Relaxed point defects in Si7Sn5Zn12N24 (C2)

Each is one defect in a periodic cell, named by the atoms that it adds and removes. Nearby atoms may have rearranged, and its site needn't be the most stable one. Unless it was free, the lattice is the bulk crystal's, which may come from another functional.

Al in place of one Si atom (AlN48Si13Sn10Zn24, charge +1), loosely relaxed in r2SCAN:
96
Lattice="0 8.8335 0 2.8858 0 -8.66 -14.4241 0 0.0028" pbc="T T T"
Si -11.531 0.004 -8.653
Zn -11.536 4.406 -8.656
N -8.108 3.148 -8.589
N -0.895 7.569 -8.595
Zn -4.275 8.759 -8.645
N 1.534 1.052 -8.196
N -5.675 5.479 -8.239
Zn -2.198 2.297 -7.954
Si -2.167 6.538 -7.967
Si -9.41 2.136 -7.931
Zn -9.428 6.697 -7.938
N 1.557 5.641 -7.81
N -3.745 3.505 -7.374
N -10.664 3.176 -7.313
Zn -7.216 4.484 -7.27
N -3.423 7.513 -7.332
N -11.081 7.789 -7.3
Zn 0.025 8.829 -7.272
N -5.349 0.856 -7.223
Sn 0.052 4.4 -7.224
Sn -7.196 8.765 -7.149
N -1.479 5.615 -6.659
N -8.709 1.203 -6.633
Al -5.051 2.543 -6.575
Si 2.162 6.691 -6.562
Zn 2.176 2.138 -6.532
Zn -5.032 6.542 -6.537
N -1.367 1.23 -6.383
N -8.604 5.659 -6.372
N 0.865 7.64 -5.887
Zn -10.127 0.002 -5.829
N -4.701 0.899 -5.78
N -6.464 3.359 -5.824
Sn -10.112 4.413 -5.784
Zn -2.882 4.471 -5.826
Sn -2.859 8.767 -5.845
N 0.583 3.182 -5.674
N -6.649 7.514 -5.651
N -11.629 5.69 -5.256
Si -0.728 2.194 -5.064
Zn -0.71 6.639 -5.065
Zn -7.939 2.254 -5.038
Si -7.976 6.603 -5.039
N -11.443 1.209 -4.892
N -4.221 5.633 -4.87
N -2.043 3.203 -4.447
N -9.251 7.64 -4.445
Sn 1.437 0 -4.333
Sn -5.806 4.485 -4.291
Zn 1.437 4.466 -4.338
Zn -5.824 8.81 -4.341
N -9.558 3.222 -4.203
N -2.317 7.645 -4.216
N -0.113 1.205 -3.771
N -7.367 5.648 -3.709
Si -10.854 2.217 -3.607
Zn -10.834 6.633 -3.615
Si -3.608 6.639 -3.591
N -7.138 1.266 -3.409
Zn -3.503 2.389 -3.374
N 0.084 5.709 -3.408
N -12.156 3.197 -2.971
N -4.915 7.635 -2.984
Sn -8.679 0.011 -2.894
Sn -1.425 4.446 -2.875
N -5.197 3.198 -2.798
Zn -8.666 4.424 -2.847
N -12.4 7.642 -2.776
Zn -1.411 8.823 -2.839
N -10.214 1.235 -2.29
N -2.974 5.656 -2.282
Zn -13.713 2.136 -2.126
Si -6.491 2.24 -2.104
Zn -6.505 6.616 -2.131
Si -13.701 6.704 -2.096
N -2.783 1.182 -1.988
N -10.031 5.625 -2.011
N -0.849 3.188 -1.366
N -7.672 3.351 -1.353
Sn -11.597 4.437 -1.443
Zn -4.326 4.413 -1.392
N -8.088 7.643 -1.353
N -0.454 7.795 -1.357
Zn -11.562 8.823 -1.382
Sn -4.351 8.829 -1.426
Zn -9.414 2.464 -0.935
N -5.877 1.222 -0.84
N -13.093 5.66 -0.841
Si -2.085 2.148 -0.708
Si -9.324 6.58 -0.733
Zn -2.105 6.69 -0.709
N -5.809 5.496 -0.538
N -13.047 1.045 -0.449
N -3.378 3.149 -0.087
N -10.604 7.581 -0.067
Si -7.165 4.477 -0.036

Al in place of one Si atom (AlN48Si13Sn10Zn24, charge +3), loosely relaxed in r2SCAN:
96
Lattice="0 8.8335 0 2.8858 0 -8.66 -14.4241 0 0.0028" pbc="T T T"
Si -11.528 0.011 -8.647
N -8.142 3.178 -8.591
N -0.916 7.586 -8.571
N 1.539 1.059 -8.182
N -5.68 5.465 -8.212
N -5.736 1.069 -8.067
Zn -2.084 2.291 -8.022
Zn -9.454 6.688 -7.976
Si -9.436 2.174 -7.928
Si -2.195 6.58 -7.944
N 1.553 5.656 -7.809
N -3.662 3.496 -7.452
Zn -7.325 4.603 -7.496
N -10.686 3.194 -7.297
N -3.492 7.591 -7.31
N -11.065 7.786 -7.298
Sn -7.211 8.801 -7.262
Zn 0.049 8.828 -7.277
Sn 0.044 4.442 -7.198
Al -4.82 2.201 -7.101
N -8.696 1.237 -6.629
N -1.521 5.645 -6.643
Si 2.161 6.701 -6.562
Zn 2.164 2.145 -6.523
Zn -5.045 6.542 -6.528
N -1.363 1.259 -6.386
N -8.547 5.626 -6.376
N 0.858 7.644 -5.889
Sn -10.124 4.431 -5.783
Zn -2.878 4.424 -5.839
Zn -10.137 8.823 -5.832
Sn -2.799 8.788 -5.831
N 0.571 3.2 -5.668
N -6.603 7.619 -5.694
N -5.487 2.594 -5.454
N -11.627 5.705 -5.254
Si -7.922 6.618 -5.08
Zn -0.706 6.641 -5.06
N -4.693 1.668 -5.002
Si -0.728 2.218 -5.043
N -11.445 1.203 -4.905
Zn -8.195 2.04 -4.921
N -4.23 5.608 -4.893
N -9.205 7.629 -4.466
N -2.062 3.202 -4.437
Sn 1.431 0 -4.335
Zn 1.422 4.484 -4.339
N -9.59 3.233 -4.199
Sn -5.71 4.409 -4.188
N -2.35 7.669 -4.214
Zn -5.956 8.743 -4.195
N -0.126 1.201 -3.774
N -7.317 5.575 -3.806
Si -10.889 2.208 -3.606
Zn -10.835 6.634 -3.622
Si -3.62 6.628 -3.597
N -7.176 1.284 -3.379
Zn -3.536 2.289 -3.384
N 0.056 5.717 -3.417
N -12.19 3.185 -2.993
N -4.921 7.625 -2.981
Sn -1.441 4.439 -2.868
Zn -8.669 4.406 -2.842
N -12.409 7.632 -2.788
Sn -8.745 8.815 -2.85
Zn -1.403 8.831 -2.812
N -5.172 3.225 -2.649
N -10.257 1.227 -2.302
N -2.978 5.676 -2.287
Zn -6.499 6.559 -2.161
Zn 0.7 2.131 -2.129
Si -6.504 2.276 -2.054
Si -13.714 6.703 -2.101
N -2.776 1.181 -1.96
N -10.039 5.595 -2.038
Sn -11.618 4.417 -1.488
N -0.84 3.19 -1.368
N -7.685 3.39 -1.369
N -8.083 7.536 -1.423
Zn -11.599 8.812 -1.391
Sn -4.338 8.827 -1.419
Zn -4.301 4.467 -1.331
N -0.456 7.8 -1.347
N -13.106 5.644 -0.863
N -5.883 1.202 -0.84
Zn -9.406 2.285 -0.803
Si -9.347 6.547 -0.765
Si -2.068 2.16 -0.698
Zn -2.108 6.698 -0.702
N -5.831 5.558 -0.517
N -13.043 1.055 -0.43
N -3.338 3.187 -0.074
Si -7.158 4.487 -0.077
N -10.634 7.522 -0.092
Zn -7.196 8.706 -0.095
Zn -0.008 4.415 -0.002

Al in place of one Si atom (AlN48Si13Sn10Zn24, charge +2, atomic moments summing to 0.8 μB), loosely relaxed in r2SCAN:
96
Lattice="0 8.8335 0 2.8858 0 -8.66 -14.4241 0 0.0028" pbc="T T T"
Si -11.532 0.007 -8.653
Zn -11.536 4.407 -8.653
Zn -4.269 8.745 -8.658
N -8.106 3.15 -8.592
N -0.9 7.571 -8.591
N 1.531 1.051 -8.191
N -5.677 5.473 -8.239
Zn -2.193 2.301 -7.957
Si -2.17 6.537 -7.97
Si -9.41 2.141 -7.941
Zn -9.439 6.693 -7.938
N 1.559 5.644 -7.809
N -3.738 3.507 -7.377
N -10.661 3.175 -7.312
Zn -7.223 4.481 -7.274
N -3.434 7.514 -7.331
N -11.075 7.79 -7.3
Zn 0.024 8.829 -7.272
N -5.339 0.856 -7.209
Sn 0.052 4.403 -7.224
Sn -7.216 8.742 -7.162
N -1.482 5.622 -6.657
N -8.697 1.207 -6.638
Al -5.052 2.566 -6.579
Si 2.162 6.693 -6.561
Zn 2.176 2.14 -6.533
Zn -5.031 6.521 -6.538
N -1.381 1.232 -6.375
N -8.601 5.662 -6.373
N 0.862 7.641 -5.884
Zn -10.124 0.002 -5.826
N -4.712 0.9 -5.806
N -6.468 3.359 -5.818
Sn -10.113 4.415 -5.784
Zn -2.878 4.47 -5.822
Sn -2.841 8.741 -5.833
N 0.58 3.178 -5.677
N -6.64 7.514 -5.66
N -11.631 5.692 -5.255
Si -0.732 2.198 -5.056
Zn -0.7 6.636 -5.062
Zn -7.942 2.258 -5.034
Si -7.975 6.603 -5.04
N -11.438 1.212 -4.897
N -4.221 5.63 -4.867
N -2.044 3.209 -4.444
N -9.248 7.643 -4.45
Sn 1.44 0.005 -4.332
Sn -5.804 4.484 -4.282
Zn 1.437 4.467 -4.341
Zn -5.833 8.786 -4.329
N -9.556 3.222 -4.206
N -2.316 7.639 -4.203
N -0.114 1.205 -3.77
N -7.363 5.656 -3.708
Si -10.854 2.221 -3.611
Zn -10.837 6.635 -3.616
Si -3.608 6.628 -3.584
N -7.13 1.262 -3.415
Zn -3.495 2.4 -3.362
N 0.085 5.711 -3.406
N -12.16 3.196 -2.976
N -4.911 7.64 -2.984
Sn -8.684 0.015 -2.897
Zn -8.664 4.424 -2.852
Sn -1.424 4.448 -2.867
N -5.195 3.195 -2.794
N -12.399 7.644 -2.778
Zn -1.406 8.825 -2.83
N -10.216 1.236 -2.293
N -2.975 5.655 -2.274
Zn 0.71 2.135 -2.129
Si -6.492 2.242 -2.105
Zn -6.505 6.613 -2.129
Si -13.7 6.712 -2.097
N -2.781 1.184 -1.985
N -10.031 5.623 -2.019
Sn -11.598 4.437 -1.45
Sn -4.345 0.001 -1.421
N -0.845 3.189 -1.362
N -7.674 3.351 -1.357
Zn -4.326 4.412 -1.388
N -0.454 7.796 -1.354
Zn -11.567 8.827 -1.39
N -8.096 7.649 -1.347
Zn -9.419 2.473 -0.945
N -5.886 1.221 -0.835
N -13.091 5.664 -0.843
Si -2.083 2.151 -0.704
Si -9.323 6.565 -0.739
Zn -2.105 6.692 -0.706
N -5.813 5.5 -0.539
N -13.046 1.044 -0.449
N -3.379 3.149 -0.085
N -10.605 7.573 -0.079
Si -7.166 4.475 -0.041

Al in place of one Si atom (AlN96Si27Sn20Zn48, charge -1), relaxed in r2SCAN:
192
Lattice="-2.8858 8.8335 8.66 -2.8858 -8.8335 8.66 14.4241 0 -0.0028" pbc="T T T"
Al 0 -0.001 0
N 8.069 -1.233 1.355
N 0.5 -1.126 1.434
Sn 4.344 -0.004 1.433
Zn 11.569 0 1.382
N 2.809 1.213 2.018
Si -0.703 -2.162 2.121
Zn 13.711 2.14 2.1
N 10.186 1.237 2.28
N 12.398 -1.216 2.78
Zn 1.417 -0.016 2.817
Sn 8.659 0.008 2.873
N 4.929 -1.225 2.973
N -0.095 -3.177 3.433
N 7.131 1.279 3.394
Si 3.618 -2.209 3.595
Zn 10.816 -2.205 3.609
Zn 3.6 2.21 3.608
Si 10.823 2.213 3.59
N 7.314 -3.21 3.766
N 0.111 1.213 3.768
N 2.329 -1.203 4.216
N 9.525 3.215 4.207
Zn 12.971 -4.382 4.347
Sn -1.437 -0.001 4.315
Zn 5.766 0.055 4.32
Sn 5.772 4.413 4.333
N 9.213 -1.195 4.443
N 2.009 3.221 4.452
N 4.226 -3.211 4.891
N 11.435 1.205 4.879
Zn 0.723 -2.209 5.045
Zn 7.936 2.211 5.044
Si 7.92 -2.201 5.055
Si 0.712 2.212 5.06
N 11.608 -3.139 5.266
N 4.403 1.278 5.263
N -0.591 -5.639 5.686
N 6.607 -1.22 5.676
N -0.601 3.187 5.679
Zn 2.907 -4.422 5.829
Sn 10.079 -4.41 5.781
Sn 2.875 0.005 5.778
Zn 10.122 -0.006 5.82
Zn 2.908 4.41 5.828
Sn 10.089 4.423 5.772
N 6.35 -5.613 5.875
N -0.862 -1.196 5.877
N 6.351 3.212 5.883
N 8.547 -3.171 6.371
N 1.342 1.232 6.376
N 8.54 5.634 6.368
Zn 5.035 -2.272 6.531
Zn 12.247 2.14 6.524
Zn 5.039 6.56 6.535
Si 5.056 -6.56 6.563
N 1.529 -3.212 6.642
Si -2.16 -2.141 6.56
N 8.737 1.197 6.639
Si 5.05 2.271 6.562
N 1.529 5.612 6.639
Sn -0.022 -4.417 7.222
Sn 7.183 -0.002 7.216
Sn -0.031 4.415 7.212
N 10.663 -5.634 7.304
N 3.874 -5.464 7.304
Zn 7.181 -4.403 7.255
N 3.471 -1.225 7.301
N 11.081 -1.049 7.302
Zn -0.022 -0.007 7.265
N 10.679 3.184 7.295
N 3.869 3.364 7.304
Zn 7.194 4.405 7.273
N 5.672 -7.605 7.81
N -1.539 -3.182 7.809
N 5.67 1.231 7.811
N -1.547 5.634 7.795
Si 9.405 -6.669 7.95
Si 2.221 -2.265 7.93
Zn 9.404 -2.142 7.946
Si 9.431 2.147 7.928
Zn 2.19 2.273 7.944
Si 2.217 6.561 7.93
Zn 9.429 6.688 7.942
Zn 2.193 -6.551 7.95
N -1.441 -7.715 8.168
N 5.685 -3.361 8.206
N -1.521 1.046 8.209
N 5.69 5.458 8.207
N 8.111 -5.64 8.561
N 0.938 -1.261 8.584
N 8.149 3.149 8.587
N 0.936 7.556 8.583
Zn -2.886 -4.425 8.66
Si 4.326 -4.412 8.658
N 7.714 -1.261 8.734
Si -2.886 0 8.659
Zn 4.326 -0.006 8.659
N 0.504 3.149 8.731
Zn -2.885 4.411 8.66
Si 4.326 4.414 8.658
N 7.717 7.556 8.735
Zn 4.326 8.828 8.659
N 0.541 -5.64 8.757
N 10.093 -7.715 9.149
N 2.967 -3.361 9.11
N 10.174 1.045 9.107
N 2.963 5.457 9.109
Si -0.753 -6.67 9.367
Zn 6.459 -6.551 9.366
Si 6.431 -2.266 9.387
Zn -0.752 -2.142 9.37
Si -0.778 2.147 9.389
Zn 6.462 2.273 9.372
Si 6.435 6.56 9.386
Zn -0.776 6.688 9.374
N 2.981 -7.605 9.507
N 10.191 -3.182 9.507
N 2.983 1.231 9.506
N 10.2 5.634 9.522
N -2.011 -5.634 10.014
N 4.778 -5.464 10.012
N 5.182 -1.225 10.016
N -2.429 -1.048 10.015
N -2.025 3.184 10.023
N 4.784 3.364 10.013
Zn 1.459 4.404 10.044
Zn 1.471 -4.403 10.063
Sn 8.675 -4.417 10.095
Sn 1.469 -0.001 10.101
Zn 8.675 -0.007 10.052
Sn 8.684 4.415 10.105
N 7.123 -3.212 10.675
N -0.084 1.197 10.678
N 7.124 5.612 10.677
Si 3.597 -6.56 10.754
Zn 3.617 -2.272 10.785
Si 10.812 -2.141 10.757
Zn -3.595 2.14 10.791
Si 3.603 2.271 10.755
Zn 3.613 6.56 10.781
N 0.106 -3.17 10.945
N 7.311 1.232 10.94
N 0.113 5.635 10.948
N 2.303 -5.613 11.443
N 9.515 -1.196 11.44
N 2.302 3.212 11.434
Sn -1.426 -4.41 11.535
Zn 5.746 -4.423 11.487
Zn -1.47 -0.006 11.495
Sn 5.778 0.005 11.539
Sn -1.436 4.423 11.545
Zn 5.745 4.41 11.488
N 9.245 -5.638 11.631
N 2.047 -1.219 11.641
N 9.255 3.187 11.638
N -2.955 -3.139 12.051
N 4.249 1.278 12.054
Si 0.733 -2.2 12.261
Zn 7.929 -2.209 12.272
Zn 0.716 2.211 12.272
Si 7.941 2.212 12.256
N 4.427 -3.212 12.425
N -2.782 1.204 12.437
N -0.56 -1.194 12.874
N 6.644 3.221 12.865
Zn -4.318 -4.382 12.971
Sn -4.334 -0.001 13.004
Zn 2.888 0.055 12.997
Sn 2.882 4.413 12.983
N 6.324 -1.203 13.101
N -0.872 3.215 13.11
N 1.339 -3.209 13.549
N 8.542 1.213 13.548
Zn -2.164 -2.204 13.707
Si 5.034 -2.209 13.721
Si -2.17 2.213 13.726
Zn 5.052 2.211 13.709
N 8.748 -3.177 13.884
N 1.522 1.279 13.923
N 3.725 -1.225 14.344
Sn -0.006 0.008 14.444
N -3.745 -1.215 14.538
Zn 7.235 -0.015 14.5
N -1.533 1.237 15.036
Si 9.356 -2.162 15.196
Zn -5.059 2.14 15.216
N 5.843 1.213 15.299
N 8.152 -1.127 15.884
Zn -2.916 0.001 15.935
Sn 4.309 -0.005 15.884
N 0.584 -1.232 15.962
